Relaxed surfaces of Ho4OsZn3 (Im-3m)

Miller indices refer to the conventional cell with roughly a = 7.0 Å. A slab's termination, or an adsorbate's site, needn't be the most stable one. Unless it was free, the lattice is the bulk crystal's, which may come from another functional.

A (110) slab (8 Ho, 2 Os and 6 Zn atoms), relaxed in RPBE with the first 8 atoms held:
16
Lattice="6.1155 0 0 -2.0385 5.7657 0 0 0 22.8299" pbc="T T F"
Os 0 0 10.167
Ho 3.058 0 10.167
Ho -1.019 2.883 10.167
Zn 2.038 2.883 10.167
Ho 1.019 1.441 12.663
Zn 4.077 1.441 12.663
Zn 0 4.324 12.663
Ho 3.058 4.324 12.663
Zn 4.045 1.464 7.621
Zn 0.032 4.302 7.621
Ho 0.968 1.369 7.815
Ho 3.109 4.396 7.815
Os 2.038 2.883 14.793
Zn 0 0 15.119
Ho 3.058 0 15.209
Ho -1.019 2.883 15.209

A (110) slab (8 Ho, 2 Os and 6 Zn atoms), relaxed in RPBE with the first 8 atoms held:
16
Lattice="6.1155 0 0 -2.0385 5.7657 0 0 0 22.8299" pbc="T T F"
Zn 4.045 1.464 6.371
Zn 0.032 4.302 6.371
Ho 0.968 1.369 6.565
Ho 3.109 4.396 6.565
Os 0 0 8.917
Ho 3.058 0 8.917
Ho -1.019 2.883 8.917
Zn 2.038 2.883 8.917
Ho 1.007 1.424 11.413
Ho 3.07 4.342 11.413
Zn 4.025 1.478 11.588
Zn 0.052 4.287 11.588
Os 2.038 2.883 13.518
Zn 0 0 13.889
Ho 3.058 0 14.052
Ho -1.019 2.883 14.052

A (110) slab (8 Ho, 2 Os and 6 Zn atoms), relaxed in RPBE with the first 8 atoms held:
16
Lattice="6.1155 0 0 -2.0385 5.7657 0 0 0 22.8299" pbc="T T F"
Ho 3.058 0 6.371
Ho -1.019 2.883 6.371
Zn 0 0 6.461
Os 2.038 2.883 6.787
Ho 1.019 1.441 8.917
Zn 4.077 1.441 8.917
Zn 0 4.324 8.917
Ho 3.058 4.324 8.917
Ho 3.058 0 11.45
Ho -1.019 2.883 11.45
Zn 2.038 2.883 11.475
Os 0 0 11.753
Ho 1.003 1.419 13.922
Zn 4.084 1.436 13.949
Zn -0.007 4.329 13.949
Ho 3.074 4.347 13.922

A (110) slab with H added as an adsorbate (1 H, 8 Ho, 2 Os and 6 Zn atoms), relaxed in RPBE with the first 8 atoms held:
17
Lattice="6.1155 0 0 -2.0385 5.7657 0 0 0 22.8299" pbc="T T F"
Zn 4.045 1.464 6.371
Zn 0.032 4.302 6.371
Ho 0.968 1.369 6.565
Ho 3.109 4.396 6.565
Os 0 0 8.917
Ho 3.058 0 8.917
Ho -1.019 2.883 8.917
Zn 2.038 2.883 8.917
Ho 0.976 1.455 11.412
Ho 3.03 4.361 11.412
Zn -0.024 4.341 11.493
Zn 3.956 1.527 11.636
Os 2.226 2.75 13.571
Zn 6.11 0.004 13.891
Ho 3.039 0.032 14.035
Ho 5.06 2.89 14.035
H 1.176 3.493 14.766

A (110) slab with H added as an adsorbate (1 H, 8 Ho, 2 Os and 6 Zn atoms), relaxed in RPBE with the first 8 atoms held:
17
Lattice="6.1155 0 0 -2.0385 5.7657 0 0 0 22.8299" pbc="T T F"
Ho 3.058 0 6.371
Ho -1.019 2.883 6.371
Zn 0 0 6.461
Os 2.038 2.883 6.787
Ho 1.019 1.441 8.917
Zn 4.077 1.441 8.917
Zn 0 4.324 8.917
Ho 3.058 4.324 8.917
Ho 3.059 0.023 11.456
Zn 1.99 2.914 11.458
Ho 5.07 2.878 11.451
Os 0.003 0.005 11.72
Ho 1.01 1.368 13.945
Zn 0.022 4.26 13.9
Ho 3.088 4.403 13.943
Zn 4.138 1.483 14.017
H 5.386 0.543 15.104

A (110) slab with H added as an adsorbate (1 H, 8 Ho, 2 Os and 6 Zn atoms), relaxed in RPBE with the first 8 atoms held:
17
Lattice="6.1155 0 0 -2.0385 5.7657 0 0 0 22.8299" pbc="T T F"
Zn 4.045 1.464 6.371
Zn 0.032 4.302 6.371
Ho 0.968 1.369 6.565
Ho 3.109 4.396 6.565
Os 0 0 8.917
Ho 3.058 0 8.917
Ho -1.019 2.883 8.917
Zn 2.038 2.883 8.917
Ho 3.113 4.402 11.328
Ho 1.035 1.463 11.428
Zn 4.03 1.507 11.612
Zn 0.077 4.302 11.612
Os 2.083 2.947 13.697
Zn 3.687 5.214 14.047
Ho 2.746 0.126 14.085
Ho -0.797 2.631 14.085
H 1.423 2.013 14.985

A (110) slab (8 Ho, 2 Os and 6 Zn atoms), relaxed in RPBE with the first 8 atoms held:
16
Lattice="6.1155 0 0 -2.0385 5.7657 0 0 0 22.8299" pbc="T T F"
Zn 4.045 1.464 6.371
Zn 0.032 4.302 6.371
Ho 0.968 1.369 6.565
Ho 3.109 4.396 6.565
Os 0 0 8.917
Ho 3.058 0 8.917
Ho -1.019 2.883 8.917
Zn 2.038 2.883 8.917
Ho 0.991 1.441 11.417
Ho 3.049 4.351 11.417
Zn -0.009 4.33 11.528
Zn 3.989 1.504 11.608
Os 2.283 2.71 13.511
Zn -2.023 5.755 13.894
Ho 3.051 0.017 14.044
Ho 5.078 2.884 14.044
